Relaxed structures: R-3m Bi4Se3(0001) on P63mc CdSe(10-10)

2 cells of Bi4Se3(0001) on 1 of CdSe(10-10), with [1-210] along [1-210]; the film is strained by +1.3% and −4.8% in the plane and +3.5% along its normal. The learned potential PET-MAD placed the film on the substrate, for up to three pairs of terminations. DFT then relaxed up to 6 Å on each side of the interface, with the rest of the substrate held and the rest of the film rigid, and the same atoms of each slab alone.

The interface (8 Bi, 12 Cd and 18 Se atoms), relaxed in r2SCAN+rVV10:
38
Lattice="4.3285 0 0 0 7.0487 0 0 0 48" pbc="T T F"
Se 2.163 4.154 6.943
Cd 2.167 6.536 7.78
Cd 0 3.524 8.291
Se 0.001 0.805 8.411
Se 4.328 4.354 10.845
Cd 0.001 7.003 10.93
Se 2.164 0.87 12.123
Cd 2.164 3.523 12.123
Se 2.164 4.394 14.622
Cd 2.164 7.047 14.622
Se 0 0.87 15.871
Cd 0 3.523 15.871
Se 0 4.394 18.37
Cd 0 7.047 18.37
Se 2.164 0.87 19.62
Cd 2.164 3.523 19.62
Se 2.164 4.394 22.119
Cd 2.164 7.047 22.119
Cd 0 3.506 23.342
Se 0 0.858 23.364
Se 0.003 4.384 25.846
Cd 0.003 0.034 25.888
Cd 2.167 3.286 26.865
Se 2.167 0.718 27.234
Bi 2.168 4.976 29.605
Bi 0.005 1.721 29.77
Bi 0.004 6.212 31.257
Bi 2.169 2.732 31.613
Se 2.172 0.231 34.193
Se 0.007 3.772 34.213
Bi 0.005 1.365 35.751
Bi 2.17 4.889 35.751
Se 2.175 2.473 37.602
Se 0.011 5.998 37.602
Bi 2.178 0.055 39.536
Bi 0.013 3.579 39.536
Se 0.015 1.19 41.042
Se 2.179 4.714 41.042

The slab of P63mc CdSe(10-10) alone (12 Cd and 12 Se atoms), relaxed in r2SCAN+rVV10:
24
Lattice="4.3285 0 0 0 7.0487 0 0 0 33.6" pbc="T T F"
Se 2.163 4.154 6.622
Cd 2.167 6.536 7.459
Cd 0 3.524 7.97
Se 0.001 0.805 8.09
Se 4.328 4.354 10.524
Cd 0.001 7.003 10.609
Se 2.164 0.87 11.802
Cd 2.164 3.523 11.802
Se 2.164 4.394 14.301
Cd 2.164 7.047 14.301
Se 0 0.87 15.55
Cd 0 3.523 15.55
Se 0 4.394 18.049
Cd 0 7.047 18.049
Se 2.164 0.87 19.299
Cd 2.164 3.523 19.299
Se 2.164 4.394 21.798
Cd 2.164 7.047 21.798
Cd 0.001 3.474 22.985
Se 4.327 0.826 23.078
Se 4.328 4.32 25.509
Cd 0.001 7.04 25.634
Cd 2.164 3.005 26.134
Se 2.164 0.629 26.978

The strained slab of R-3m Bi4Se3(0001) alone (8 Bi and 6 Se atoms), relaxed in r2SCAN+rVV10:
14
Lattice="4.3285 0 0 0 7.0487 0 0 0 25.6" pbc="T T F"
Bi 0.007 1.611 7.166
Bi 2.171 5.136 7.166
Bi 2.171 2.734 8.915
Bi 0.007 6.259 8.915
Se 2.175 0.259 11.623
Se 0.011 3.783 11.623
Bi 0.008 1.385 13.171
Bi 2.172 4.91 13.171
Se 2.178 2.494 15.023
Se 0.014 6.019 15.023
Bi 2.18 0.076 16.957
Bi 0.016 3.6 16.957
Se 0.017 1.21 18.463
Se 2.182 4.735 18.463

The interface (8 Bi, 12 Cd and 18 Se atoms), relaxed in r2SCAN+rVV10:
38
Lattice="4.3285 0 0 0 7.0487 0 0 0 48" pbc="T T F"
Se 2.163 4.154 6.949
Cd 2.167 6.536 7.786
Cd 0 3.524 8.298
Se 0.001 0.805 8.417
Se 4.328 4.354 10.851
Cd 0.001 7.003 10.937
Se 2.164 0.87 12.129
Cd 2.164 3.523 12.129
Se 2.164 4.394 14.628
Cd 2.164 7.047 14.628
Se 0 0.87 15.878
Cd 0 3.523 15.878
Se 0 4.394 18.377
Cd 0 7.047 18.377
Se 2.164 0.87 19.626
Cd 2.164 3.523 19.626
Se 2.164 4.394 22.125
Cd 2.164 7.047 22.125
Se 0 0.877 23.339
Cd 0 3.53 23.374
Cd 0.002 0.047 25.848
Se 0.001 4.387 25.89
Cd 2.165 3.21 26.786
Se 2.166 0.678 27.173
Se 2.17 3.814 29.685
Se 0.006 0.244 29.777
Bi 0.006 2.646 31.217
Bi 2.17 6.212 31.286
Se 2.17 1.569 33.119
Se 0.006 5.057 33.208
Bi 0.005 0.416 35.061
Bi 2.169 3.94 35.061
Se 0.007 2.834 36.597
Se 2.172 6.358 36.597
Bi 2.16 1.79 39.298
Bi 4.324 5.314 39.298
Bi 4.325 0.677 41.089
Bi 2.161 4.201 41.089

The strained slab of R-3m Bi4Se3(0001) alone (8 Bi and 6 Se atoms), relaxed in r2SCAN+rVV10:
14
Lattice="4.3285 0 0 0 7.0487 0 0 0 25.6" pbc="T T F"
Se 0.007 0.257 7.119
Se 2.172 3.781 7.119
Bi 0.007 2.635 8.633
Bi 2.172 6.159 8.633
Se 2.172 1.547 10.545
Se 0.008 5.071 10.545
Bi 0.006 0.405 12.436
Bi 2.17 3.93 12.436
Se 0.008 2.823 13.972
Se 2.172 6.347 13.972
Bi 2.16 1.779 16.674
Bi 4.325 5.303 16.674
Bi 4.326 0.666 18.465
Bi 2.161 4.19 18.465
